Relaxed surfaces of FeNbScAl3 (P-3m1)

Miller indices refer to the conventional cell with roughly a = 5.2 Å, c = 8.3 Å. A slab's termination, or an adsorbate's site, needn't be the most stable one. Unless it was free, the lattice is the bulk crystal's, which may come from another functional.

A (10-10) slab (18 Al, 6 Fe, 6 Nb and 6 Sc atoms, net moment 4.4 μB), relaxed in r2SCAN:
36
Lattice="5.1688 0 0 0 8.3112 0 0 0 26.8381" pbc="T T F"
Al 2.584 6.331 7.332
Sc 0 4.791 7.478
Nb 0 7.913 7.812
Al 1.264 2.091 8.119
Al 3.905 2.091 8.119
Fe 2.584 0.034 8.847
Fe 2.584 4.146 8.933
Al 1.308 6.288 9.665
Al 3.861 6.288 9.665
Nb 0 0.421 10.441
Al 2.584 1.995 10.391
Sc 0 3.615 10.419
Sc 2.584 4.704 11.927
Al 0 6.287 11.923
Nb 2.584 7.853 11.974
Al 1.298 2.019 12.665
Al 3.871 2.019 12.665
Fe 0 0 13.419
Fe 0 4.156 13.419
Al 1.298 6.292 14.173
Al 3.871 6.292 14.173
Nb 2.584 0.458 14.864
Al 0 2.024 14.915
Sc 2.584 3.607 14.911
Sc 0 4.697 16.419
Al 2.584 6.316 16.447
Nb 0 7.891 16.397
Al 1.308 2.023 17.173
Al 3.861 2.023 17.173
Fe 2.584 4.165 17.905
Fe 2.584 8.278 17.991
Al 1.264 6.221 18.719
Al 3.905 6.221 18.719
Nb 0 0.398 19.026
Sc 0 3.52 19.36
Al 2.584 1.98 19.506

A (20-21) slab (30 Al, 10 Fe, 10 Nb and 10 Sc atoms, net moment 7.6 μB), relaxed in r2SCAN with the first 20 atoms held:
60
Lattice="5.1688 0 0 2.5844 17.2146 0 0 0 25.2292" pbc="T T F"
Nb 5.169 6.817 10.819
Fe 2.584 2.849 11.296
Nb 2.584 16.095 11.772
Al 2.584 0.395 12.181
Al 3.877 9.002 12.18
Al 6.461 9.002 12.18
Sc 5.169 11.796 12.16
Fe 2.584 6.861 12.376
Sc 5.169 1.927 12.593
Al 1.292 4.721 12.573
Al 3.877 4.721 12.573
Al 2.584 13.328 12.572
Nb 5.169 14.842 12.98
Fe 2.584 10.874 13.457
Nb 5.169 6.906 13.934
Sc 2.584 2.607 14.321
Al 2.584 8.42 14.342
Al 3.877 17.027 14.341
Al 6.461 17.027 14.341
Fe 2.584 14.887 14.537
Al 5.169 1.305 7.642
Sc 2.584 12.938 7.846
Nb 5.169 17.193 7.816
Al 3.863 10.167 7.868
Al 6.474 10.167 7.868
Al 5.169 14.508 8.057
Al 1.283 5.878 8.206
Al 3.886 5.878 8.206
Sc 2.584 3.03 8.251
Fe 5.169 7.987 8.325
Nb 2.584 15.97 8.842
Fe 5.169 12.059 9.103
Nb 2.584 8.041 9.558
Al 1.283 1.03 10.006
Al 3.885 1.03 10.006
Sc 5.169 3.755 10
Al 5.169 9.659 10.052
Fe 5.169 16.066 10.191
Al 2.584 5.268 10.364
Sc 2.584 11.125 10.404
Al 3.884 13.9 10.358
Al 6.454 13.9 10.358
Al 5.169 4.063 14.695
Al 3.881 12.697 14.744
Al 6.457 12.697 14.744
Sc 5.169 9.97 14.769
Nb 2.584 5.701 15.213
Fe 5.169 1.664 15.625
Nb 5.169 14.959 15.895
Fe 5.169 5.732 16.412
Sc 2.584 10.654 16.514
Al 1.272 7.86 16.553
Al 3.897 7.86 16.553
Al 2.584 16.457 16.654
Sc 2.584 0.786 16.868
Al 1.306 3.558 16.873
Al 3.863 3.558 16.873
Nb 2.584 13.797 16.923
Al 5.169 12.449 17.158
Fe 5.169 9.935 17.441

A (11-20) slab (24 Al, 8 Fe, 8 Nb and 8 Sc atoms, net moment 4.4 μB), relaxed in r2SCAN:
48
Lattice="8.3112 0 0 0 8.9527 0 0 0 25.2387" pbc="T T F"
Al 1.958 3.554 7.53
Al 6.353 5.398 7.53
Al 6.279 2.997 8.659
Al 2.032 5.955 8.659
Sc 3.573 1.604 8.802
Fe 0 4.476 8.8
Fe 4.156 4.476 8.781
Sc 4.738 7.348 8.802
Nb 0.425 1.672 9.046
Nb 7.887 7.281 9.046
Al 6.268 0.692 9.822
Al 2.044 8.26 9.822
Al 2.007 3.788 10.105
Al 6.305 5.164 10.105
Fe 4.156 0 11.181
Fe 0 0 11.269
Al 2.044 1.501 11.325
Sc 4.712 2.98 11.322
Sc 3.599 5.972 11.322
Al 6.267 7.452 11.325
Nb 7.872 2.984 11.388
Nb 0.439 5.968 11.388
Al 6.27 0.768 12.528
Al 2.042 8.185 12.528
Al 2.042 3.708 12.711
Al 6.27 5.244 12.711
Nb 0.439 1.492 13.851
Sc 3.599 1.496 13.916
Al 6.267 2.976 13.914
Al 2.044 5.977 13.914
Sc 4.712 7.457 13.916
Nb 7.872 7.461 13.851
Fe 0 4.476 13.97
Fe 4.156 4.476 14.058
Al 6.305 0.688 15.134
Al 2.007 8.264 15.134
Al 2.044 3.784 15.416
Al 6.268 5.169 15.416
Nb 7.887 2.804 16.192
Nb 0.425 6.148 16.192
Fe 0 0 16.439
Sc 4.738 2.872 16.436
Sc 3.573 6.08 16.436
Fe 4.156 0 16.458
Al 2.032 1.479 16.58
Al 6.279 7.474 16.58
Al 6.353 0.922 17.709
Al 1.958 8.031 17.709

A (10-11) slab (36 Al, 12 Fe, 12 Nb and 12 Sc atoms, net moment 9.1 μB), relaxed in r2SCAN:
72
Lattice="5.1688 0 0 0 18.88 0 0 0 26.7232" pbc="T T F"
Al 1.308 1.928 7.742
Al 3.86 1.928 7.742
Al 1.252 11.688 7.754
Al 3.917 11.688 7.754
Fe 0 18.309 7.858
Sc 2.584 4.767 8.341
Sc 0 14.36 8.381
Al 0 6.331 8.901
Al 2.584 15.844 8.967
Nb 0 9.049 9.225
Nb 2.584 18.534 9.184
Fe 0 3.608 9.306
Fe 2.584 13.124 9.376
Al 2.584 10.348 9.54
Al 0 1.031 9.775
Nb 2.584 7.562 10.024
Nb 0 17.014 10.076
Sc 2.584 2.44 10.415
Sc 0 11.875 10.433
Al 1.284 5.171 10.968
Al 3.885 5.171 10.968
Al 1.297 14.624 11.028
Al 3.872 14.624 11.028
Fe 0 7.311 11.365
Fe 2.584 16.742 11.431
Al 1.29 9.476 11.7
Al 3.879 9.476 11.7
Al 1.301 0.019 11.762
Al 3.868 0.019 11.762
Sc 0 2.728 12.297
Sc 2.584 12.166 12.309
Nb 2.584 6.988 12.901
Al 2.584 4.134 12.989
Al 0 13.573 13.048
Nb 0 16.435 12.973
Fe 2.584 1.536 13.362
Fe 0 10.976 13.362
Nb 0 5.518 13.75
Al 0 8.379 13.676
Al 2.584 17.818 13.735
Nb 2.584 14.964 13.822
Sc 0 0.344 14.426
Sc 2.584 9.786 14.415
Al 1.301 3.053 14.961
Al 3.868 3.053 14.961
Al 1.29 12.476 15.023
Al 3.879 12.476 15.023
Fe 2.584 5.21 15.292
Fe 0 14.641 15.358
Al 1.297 7.329 15.695
Al 3.872 7.329 15.695
Al 1.284 16.782 15.755
Al 3.885 16.782 15.755
Sc 2.584 0.632 16.308
Sc 0 10.077 16.291
Nb 0 4.938 16.647
Nb 2.584 14.39 16.699
Al 0 2.041 16.948
Al 2.584 11.604 17.183
Fe 2.584 8.828 17.347
Fe 0 18.345 17.417
Nb 2.584 3.419 17.539
Nb 0 12.904 17.498
Al 2.584 6.108 17.756
Al 0 15.621 17.822
Sc 0 7.593 18.342
Sc 2.584 17.185 18.383
Fe 0 3.643 18.865
Al 1.308 1.144 18.981
Al 3.86 1.144 18.981
Al 1.252 10.265 18.969
Al 3.917 10.265 18.969
